Relaxed surfaces of Y2O24Bi20Se10KCu12 (Pmm2)

Miller indices refer to the conventional cell with roughly a = 5.5 Å, b = 5.5 Å, c = 41.0 Å. A slab's termination, or an adsorbate's site, needn't be the most stable one. Unless it was free, the lattice is the bulk crystal's, which may come from another functional.

A (001) slab with O added as an adsorbate (20 Bi, 12 Cu, 1 K, 25 O, 10 Se and 2 Y atoms), relaxed in RPBE with the first 60 atoms held:
70
Lattice="5.4611 0 0 0 5.4657 0 0 0 54.0192" pbc="T T F"
Bi 2.731 0 6.487
Bi 0 2.733 6.487
O 1.366 1.367 7.531
O 4.096 1.367 7.531
O 1.366 4.099 7.531
O 4.096 4.099 7.531
Y 0 0 9.15
Y 2.731 2.733 9.151
O 1.364 1.365 10.387
O 4.097 1.365 10.387
O 1.364 4.1 10.387
O 4.097 4.1 10.387
Bi 2.731 0 11.591
Bi 0 2.733 11.591
Se 0 0 13.56
Se 2.731 2.733 13.558
Bi 2.731 0 15.244
Bi 0 2.733 15.244
O 1.365 1.367 16.569
O 4.096 1.367 16.569
O 1.365 4.099 16.569
O 4.096 4.099 16.569
Bi 0 0 17.834
Bi 2.731 2.733 17.834
Se 2.731 0 19.66
Se 0 2.733 19.661
Bi 0 0 21.43
Bi 2.731 2.733 21.43
O 1.365 1.366 22.722
O 4.096 1.366 22.722
O 1.365 4.099 22.722
O 4.096 4.099 22.722
Bi 2.731 0 24.016
Bi 0 2.733 24.016
Se 0 0 25.78
Se 2.731 2.733 25.78
Bi 2.731 0 27.616
Bi 0 2.733 27.611
O 1.363 1.369 28.876
O 4.098 1.369 28.876
O 1.363 4.097 28.876
O 4.098 4.097 28.876
Bi 0 0 30.205
Bi 2.731 2.733 30.205
Se 2.731 0 31.834
Se 0 2.733 31.917
Bi 0 0 33.867
Bi 2.731 2.733 33.866
O 1.4 1.332 35.052
O 4.061 1.332 35.052
O 1.4 4.134 35.052
O 4.061 4.134 35.052
Bi 2.731 0 36.165
K 0 2.733 36.753
Se 0 0 38.527
Se 2.731 2.733 38.601
Cu 1.348 1.342 40.028
Cu 4.113 1.342 40.028
Cu 1.348 4.124 40.028
Cu 4.113 4.124 40.028
Cu 2.713 2.733 41.731
Cu 0.036 0 41.793
Cu 2.729 0 41.762
Cu 0.108 2.733 41.792
Cu 4.117 1.454 43.37
Cu 4.117 4.012 43.37
Cu 1.47 1.426 43.546
Cu 1.47 4.039 43.546
O 1.614 0 44.906
Bi 4.926 0 45.435

A (001) slab with O added as an adsorbate (20 Bi, 12 Cu, 1 K, 25 O, 10 Se and 2 Y atoms), relaxed in RPBE with the first 60 atoms held:
70
Lattice="5.4611 0 0 0 5.4657 0 0 0 54.0192" pbc="T T F"
Bi 2.731 0 6.487
Bi 0 2.733 6.487
O 1.366 1.367 7.531
O 4.096 1.367 7.531
O 1.366 4.099 7.531
O 4.096 4.099 7.531
Y 0 0 9.15
Y 2.731 2.733 9.151
O 1.364 1.365 10.387
O 4.097 1.365 10.387
O 1.364 4.1 10.387
O 4.097 4.1 10.387
Bi 2.731 0 11.591
Bi 0 2.733 11.591
Se 0 0 13.56
Se 2.731 2.733 13.558
Bi 2.731 0 15.244
Bi 0 2.733 15.244
O 1.365 1.367 16.569
O 4.096 1.367 16.569
O 1.365 4.099 16.569
O 4.096 4.099 16.569
Bi 0 0 17.834
Bi 2.731 2.733 17.834
Se 2.731 0 19.66
Se 0 2.733 19.661
Bi 0 0 21.43
Bi 2.731 2.733 21.43
O 1.365 1.366 22.722
O 4.096 1.366 22.722
O 1.365 4.099 22.722
O 4.096 4.099 22.722
Bi 2.731 0 24.016
Bi 0 2.733 24.016
Se 0 0 25.78
Se 2.731 2.733 25.78
Bi 2.731 0 27.616
Bi 0 2.733 27.611
O 1.363 1.369 28.876
O 4.098 1.369 28.876
O 1.363 4.097 28.876
O 4.098 4.097 28.876
Bi 0 0 30.205
Bi 2.731 2.733 30.205
Se 2.731 0 31.834
Se 0 2.733 31.917
Bi 0 0 33.867
Bi 2.731 2.733 33.866
O 1.4 1.332 35.052
O 4.061 1.332 35.052
O 1.4 4.134 35.052
O 4.061 4.134 35.052
Bi 2.731 0 36.165
K 0 2.733 36.753
Se 0 0 38.527
Se 2.731 2.733 38.601
Cu 1.348 1.342 40.028
Cu 4.113 1.342 40.028
Cu 1.348 4.124 40.028
Cu 4.113 4.124 40.028
Cu 2.731 2.733 41.652
Cu 2.731 0 41.765
Cu 0 2.733 41.759
Cu 0 0 41.851
Cu 1.387 1.392 43.471
Cu 4.074 1.392 43.471
Cu 1.387 4.074 43.471
Cu 4.074 4.074 43.471
O 2.731 2.733 44.147
Bi 0 0 45.288

A (001) slab (20 Bi, 12 Cu, 1 K, 24 O, 10 Se and 2 Y atoms), relaxed in RPBE with the first 60 atoms held:
69
Lattice="5.4611 0 0 0 5.4657 0 0 0 54.0192" pbc="T T F"
Bi 2.731 0 6.487
Bi 0 2.733 6.487
O 1.366 1.367 7.531
O 4.096 1.367 7.531
O 1.366 4.099 7.531
O 4.096 4.099 7.531
Y 0 0 9.15
Y 2.731 2.733 9.151
O 1.364 1.365 10.387
O 4.097 1.365 10.387
O 1.364 4.1 10.387
O 4.097 4.1 10.387
Bi 2.731 0 11.591
Bi 0 2.733 11.591
Se 0 0 13.56
Se 2.731 2.733 13.558
Bi 2.731 0 15.244
Bi 0 2.733 15.244
O 1.365 1.367 16.569
O 4.096 1.367 16.569
O 1.365 4.099 16.569
O 4.096 4.099 16.569
Bi 0 0 17.834
Bi 2.731 2.733 17.834
Se 2.731 0 19.66
Se 0 2.733 19.661
Bi 0 0 21.43
Bi 2.731 2.733 21.43
O 1.365 1.366 22.722
O 4.096 1.366 22.722
O 1.365 4.099 22.722
O 4.096 4.099 22.722
Bi 2.731 0 24.016
Bi 0 2.733 24.016
Se 0 0 25.78
Se 2.731 2.733 25.78
Bi 2.731 0 27.616
Bi 0 2.733 27.611
O 1.363 1.369 28.876
O 4.098 1.369 28.876
O 1.363 4.097 28.876
O 4.098 4.097 28.876
Bi 0 0 30.205
Bi 2.731 2.733 30.205
Se 2.731 0 31.834
Se 0 2.733 31.917
Bi 0 0 33.867
Bi 2.731 2.733 33.866
O 1.4 1.332 35.052
O 4.061 1.332 35.052
O 1.4 4.134 35.052
O 4.061 4.134 35.052
Bi 2.731 0 36.165
K 0 2.733 36.753
Se 0 0 38.527
Se 2.731 2.733 38.601
Cu 1.348 1.342 40.028
Cu 4.113 1.342 40.028
Cu 1.348 4.124 40.028
Cu 4.113 4.124 40.028
Cu 2.74 2.733 41.713
Cu 0.009 0 41.802
Cu 2.74 0 41.786
Cu 0.01 2.733 41.781
Cu 1.431 1.42 43.443
Cu 4.059 1.419 43.443
Cu 1.431 4.045 43.443
Cu 4.059 4.047 43.443
Bi 0.017 0 45.237

A (001) slab with CO added as an adsorbate (20 Bi, 1 C, 12 Cu, 1 K, 25 O, 10 Se and 2 Y atoms), relaxed in RPBE with the first 60 atoms held:
71
Lattice="5.4611 0 0 0 5.4657 0 0 0 54.0192" pbc="T T F"
Bi 2.731 0 6.487
Bi 0 2.733 6.487
O 1.366 1.367 7.531
O 4.096 1.367 7.531
O 1.366 4.099 7.531
O 4.096 4.099 7.531
Y 0 0 9.15
Y 2.731 2.733 9.151
O 1.364 1.365 10.387
O 4.097 1.365 10.387
O 1.364 4.1 10.387
O 4.097 4.1 10.387
Bi 2.731 0 11.591
Bi 0 2.733 11.591
Se 0 0 13.56
Se 2.731 2.733 13.558
Bi 2.731 0 15.244
Bi 0 2.733 15.244
O 1.365 1.367 16.569
O 4.096 1.367 16.569
O 1.365 4.099 16.569
O 4.096 4.099 16.569
Bi 0 0 17.834
Bi 2.731 2.733 17.834
Se 2.731 0 19.66
Se 0 2.733 19.661
Bi 0 0 21.43
Bi 2.731 2.733 21.43
O 1.365 1.366 22.722
O 4.096 1.366 22.722
O 1.365 4.099 22.722
O 4.096 4.099 22.722
Bi 2.731 0 24.016
Bi 0 2.733 24.016
Se 0 0 25.78
Se 2.731 2.733 25.78
Bi 2.731 0 27.616
Bi 0 2.733 27.611
O 1.363 1.369 28.876
O 4.098 1.369 28.876
O 1.363 4.097 28.876
O 4.098 4.097 28.876
Bi 0 0 30.205
Bi 2.731 2.733 30.205
Se 2.731 0 31.834
Se 0 2.733 31.917
Bi 0 0 33.867
Bi 2.731 2.733 33.866
O 1.4 1.332 35.052
O 4.061 1.332 35.052
O 1.4 4.134 35.052
O 4.061 4.134 35.052
Bi 2.731 0 36.165
K 0 2.733 36.753
Se 0 0 38.527
Se 2.731 2.733 38.601
Cu 1.348 1.342 40.028
Cu 4.113 1.342 40.028
Cu 1.348 4.124 40.028
Cu 4.113 4.124 40.028
Cu 2.73 2.761 41.668
Cu 2.73 5.401 41.749
Cu 0 2.793 41.801
Cu 0 5.371 41.835
Cu 1.426 1.388 43.311
Cu 4.034 1.389 43.31
Cu 1.442 4.007 43.629
Cu 4.017 4.006 43.63
Bi 5.459 0.228 45.229
C 2.726 3.606 45.151
O 2.729 3.259 46.27

A (001) slab with CO added as an adsorbate (20 Bi, 1 C, 12 Cu, 1 K, 25 O, 10 Se and 2 Y atoms), relaxed in RPBE with the first 61 atoms held:
71
Lattice="5.4611 0 0 0 5.4657 0 0 0 54.0192" pbc="T T F"
Bi 0 0 6.345
Cu 1.422 1.426 8.136
Cu 4.039 1.426 8.136
Cu 1.422 4.04 8.136
Cu 4.039 4.04 8.136
Cu 0 0 9.756
Cu 2.731 0 9.802
Cu 0 2.733 9.81
Cu 2.731 2.733 9.89
Cu 1.348 1.342 11.492
Cu 4.113 1.342 11.492
Cu 1.348 4.124 11.492
Cu 4.113 4.124 11.492
Se 2.731 2.733 12.918
Se 0 0 12.992
K 0 2.733 14.766
Bi 2.731 0 15.354
O 1.4 1.332 16.468
O 4.061 1.332 16.468
O 1.4 4.134 16.468
O 4.061 4.134 16.468
Bi 0 0 17.652
Bi 2.731 2.733 17.653
Se 0 2.733 19.602
Se 2.731 0 19.685
Bi 0 0 21.314
Bi 2.731 2.733 21.314
O 1.363 1.369 22.643
O 4.098 1.369 22.643
O 1.363 4.097 22.643
O 4.098 4.097 22.643
Bi 2.731 0 23.903
Bi 0 2.733 23.908
Se 0 0 25.739
Se 2.731 2.733 25.739
Bi 2.731 0 27.503
Bi 0 2.733 27.503
O 1.365 1.366 28.797
O 4.096 1.366 28.797
O 1.365 4.099 28.797
O 4.096 4.099 28.797
Bi 0 0 30.089
Bi 2.731 2.733 30.089
Se 2.731 0 31.859
Se 0 2.733 31.859
Bi 0 0 33.685
Bi 2.731 2.733 33.685
O 1.365 1.367 34.951
O 4.096 1.367 34.951
O 1.365 4.099 34.951
O 4.096 4.099 34.951
Bi 2.731 0 36.275
Bi 0 2.733 36.275
Se 0 0 37.959
Se 2.731 2.733 37.961
Bi 2.731 0 39.928
Bi 0 2.733 39.928
O 1.364 1.365 41.132
O 4.097 1.365 41.132
O 1.364 4.1 41.132
O 4.097 4.1 41.132
Y 0 0 42.369
Y 2.731 2.733 42.367
O 1.366 1.367 43.988
O 4.096 1.367 43.988
O 1.366 4.1 43.986
O 4.095 4.1 43.986
Bi 2.731 0 45.032
Bi 0 2.734 45.033
C 0 2.728 49.793
O 0 3.693 50.404
